Relaxed structures: F-43m GaP(110) on Fd-3m MgAl2O4(100)

3 cells of GaP(110) on 2 of MgAl2O4(100), with [001] along [011]; the film is strained by +4.9% and −1.1% in the plane and −1.3% along its normal. The learned potential PET-MAD placed the film on the substrate, for up to three pairs of terminations. DFT then relaxed up to 6 Å on each side of the interface, with the rest of the substrate held and the rest of the film rigid, and the same atoms of each slab alone.

The interface (36 Al, 30 Ga, 18 Mg, 72 O and 30 P atoms), relaxed in r2SCAN+rVV10:
186
Lattice="5.7005 0 0 0 11.401 0 0 0 50.4" pbc="T T F"
O 1.285 3.203 6.723
O 1.285 8.903 6.723
O 4.088 4.568 7.271
O 4.088 10.269 7.271
Al 5.66 3.941 7.356
Al 5.66 9.642 7.356
Mg 2.751 3.095 7.893
Mg 2.751 8.796 7.893
O 5.614 1.124 8.967
Al 4.183 5.614 9.005
O 5.614 6.825 8.967
Al 4.183 11.314 9.005
O 2.785 1.272 9.073
O 0.094 4.374 9.097
O 2.785 6.973 9.073
O 0.094 10.075 9.097
Al 1.347 0.054 9.331
O 2.715 4.439 9.342
Al 1.347 5.754 9.331
O 2.715 10.139 9.342
Mg 0.008 2.702 10.137
Mg 0.008 8.403 10.137
O 4.086 0.012 11.016
O 4.086 5.713 11.016
O 1.56 0.078 11.134
O 1.56 5.779 11.134
Al 2.87 1.448 11.159
Al 2.835 4.282 11.18
Al 2.87 7.149 11.159
Al 2.835 9.983 11.18
O 1.573 2.844 11.282
O 4.125 2.849 11.26
O 1.573 8.545 11.282
O 4.125 8.55 11.26
Mg 5.639 5.698 12.182
Mg 5.639 11.399 12.182
O 2.85 1.578 13.073
O 2.85 4.122 13.073
O 2.85 7.279 13.073
O 2.85 9.823 13.073
Al 1.425 2.85 13.182
Al 4.275 2.85 13.182
Al 1.425 8.551 13.182
Al 4.275 8.551 13.182
O 0 1.578 13.29
O 0 4.122 13.29
O 0 7.279 13.29
O 0 9.823 13.29
Mg 2.85 0 14.189
Mg 2.85 5.7 14.189
O 1.272 2.85 15.089
O 4.429 2.85 15.089
O 1.272 8.551 15.089
O 4.429 8.551 15.089
Al 0 1.425 15.197
Al 0 4.275 15.197
Al 0 7.126 15.197
Al 0 9.976 15.197
O 1.272 0 15.305
O 4.429 0 15.305
O 1.272 5.7 15.305
O 4.429 5.7 15.305
Mg 2.85 2.85 16.205
Mg 2.85 8.551 16.205
O 0 1.272 17.104
O 0 4.429 17.104
O 0 6.972 17.104
O 0 10.129 17.104
Al 1.425 0 17.212
Al 4.275 0 17.212
Al 1.425 5.7 17.212
Al 4.275 5.7 17.212
O 2.85 1.272 17.321
O 2.85 4.429 17.321
O 2.85 6.972 17.321
O 2.85 10.129 17.321
Mg 0 2.85 18.22
Mg 0 8.551 18.22
O 1.578 0 19.12
O 4.122 0 19.12
O 1.578 5.7 19.12
O 4.122 5.7 19.12
Al 2.85 1.425 19.228
Al 2.85 4.275 19.228
Al 2.85 7.126 19.228
Al 2.85 9.976 19.228
O 1.578 2.85 19.336
O 4.122 2.85 19.336
O 1.578 8.551 19.336
O 4.122 8.551 19.336
Mg 0 5.705 20.253
Mg 0 11.398 20.253
O 2.85 1.58 21.125
O 2.85 4.121 21.125
O 2.853 7.285 21.147
O 2.853 9.817 21.146
Al 1.423 2.851 21.233
Al 4.261 2.85 21.232
Al 1.417 8.551 21.244
Al 4.283 8.551 21.244
O 5.687 1.594 21.354
O 5.687 4.107 21.354
O 0.004 7.29 21.368
O 0.004 9.812 21.369
Mg 2.937 0.012 22.243
Mg 2.936 5.689 22.243
O 1.287 2.851 23.1
O 4.369 2.851 23.216
O 1.245 8.551 23.154
O 4.415 8.551 23.216
O 4.528 0.004 23.292
Al 5.655 1.435 23.254
Al 5.655 4.266 23.253
O 4.527 5.697 23.291
Al 5.672 7.109 23.308
Al 5.672 9.994 23.309
O 1.375 0.013 23.4
O 1.374 5.689 23.401
Mg 2.788 8.549 24.216
Mg 2.749 2.852 24.36
Al 1.304 0.13 25.184
O 0.267 1.538 25.157
O 0.265 4.165 25.157
Al 1.301 5.572 25.185
O 0.254 6.991 25.249
O 0.256 10.113 25.249
Ga 5.183 2.85 26.239
P 3.222 0.882 26.364
P 3.22 4.825 26.364
Ga 4.663 6.742 26.598
P 3.234 8.555 26.605
Ga 4.664 10.367 26.597
Ga 1.899 0.964 28.352
P 0.455 2.854 28.372
Ga 1.898 4.746 28.352
P 0.424 6.616 28.448
Ga 1.773 8.555 28.431
P 0.425 10.495 28.448
P 3.271 0.963 30.28
Ga 4.694 2.855 30.268
P 3.271 4.747 30.28
Ga 4.676 6.651 30.306
P 3.259 8.556 30.293
Ga 4.677 10.461 30.306
Ga 1.838 0.954 32.182
P 0.416 2.855 32.182
Ga 1.838 4.755 32.182
P 0.416 6.655 32.182
Ga 1.838 8.555 32.182
P 0.416 10.456 32.182
P 3.266 0.955 34.078
Ga 4.688 2.855 34.078
P 3.266 4.755 34.078
Ga 4.688 6.655 34.078
P 3.266 8.556 34.078
Ga 4.688 10.455 34.078
Ga 1.838 0.954 35.974
P 0.416 2.855 35.974
Ga 1.838 4.755 35.974
P 0.416 6.655 35.974
Ga 1.838 8.555 35.974
P 0.416 10.456 35.974
P 3.266 0.955 37.869
Ga 4.688 2.855 37.869
P 3.266 4.755 37.869
Ga 4.688 6.655 37.869
P 3.266 8.556 37.869
Ga 4.688 10.455 37.869
Ga 1.827 0.954 39.742
Ga 1.827 4.755 39.742
Ga 1.827 8.555 39.742
P 0.394 2.855 39.773
P 0.394 6.655 39.773
P 0.394 10.455 39.773
P 3.274 0.951 41.651
Ga 4.688 2.851 41.722
P 3.274 4.752 41.651
Ga 4.688 6.652 41.722
P 3.274 8.552 41.651
Ga 4.688 10.452 41.722
Ga 1.456 0.948 43.114
Ga 1.456 4.748 43.114
Ga 1.456 8.549 43.114
P 0.291 2.848 43.712
P 0.291 6.648 43.712
P 0.291 10.448 43.712

The strained slab of F-43m GaP(110) alone (30 Ga and 30 P atoms), relaxed in r2SCAN+rVV10:
60
Lattice="5.7005 0 0 0 11.401 0 0 0 30.72" pbc="T T F"
P 3.138 0.948 6.672
P 3.139 4.749 6.673
P 3.139 8.549 6.673
Ga 4.303 2.849 7.272
Ga 4.303 6.649 7.272
Ga 4.304 10.45 7.272
Ga 1.835 0.953 8.664
P 0.419 2.853 8.735
Ga 1.835 4.753 8.664
P 0.42 6.653 8.736
Ga 1.835 8.553 8.664
P 0.42 10.453 8.735
P 3.242 0.956 10.614
Ga 4.673 2.856 10.645
P 3.241 4.757 10.614
Ga 4.673 6.657 10.645
P 3.242 8.557 10.614
Ga 4.673 10.456 10.645
Ga 1.835 0.956 12.518
P 0.412 2.856 12.518
Ga 1.835 4.756 12.518
P 0.412 6.657 12.518
Ga 1.835 8.556 12.518
P 0.412 10.457 12.518
P 3.263 0.956 14.413
Ga 4.685 2.856 14.413
P 3.263 4.756 14.413
Ga 4.685 6.656 14.413
P 3.263 8.557 14.413
Ga 4.685 10.456 14.413
Ga 1.835 0.956 16.309
P 0.412 2.856 16.309
Ga 1.835 4.756 16.309
P 0.412 6.657 16.309
Ga 1.835 8.556 16.309
P 0.412 10.457 16.309
P 3.263 0.956 18.205
Ga 4.685 2.856 18.205
P 3.263 4.756 18.205
Ga 4.685 6.656 18.205
P 3.263 8.557 18.205
Ga 4.685 10.456 18.205
Ga 1.824 0.955 20.077
P 0.391 2.856 20.109
Ga 1.824 4.756 20.077
P 0.391 6.656 20.109
Ga 1.824 8.556 20.077
P 0.391 10.456 20.109
P 3.271 0.953 21.987
P 3.271 4.753 21.987
P 3.271 8.553 21.987
Ga 4.685 2.853 22.058
Ga 4.685 6.653 22.058
Ga 4.685 10.453 22.058
Ga 1.453 0.949 23.449
Ga 1.453 4.75 23.449
Ga 1.453 8.55 23.449
P 0.288 2.849 24.048
P 0.288 6.649 24.048
P 0.288 10.449 24.048
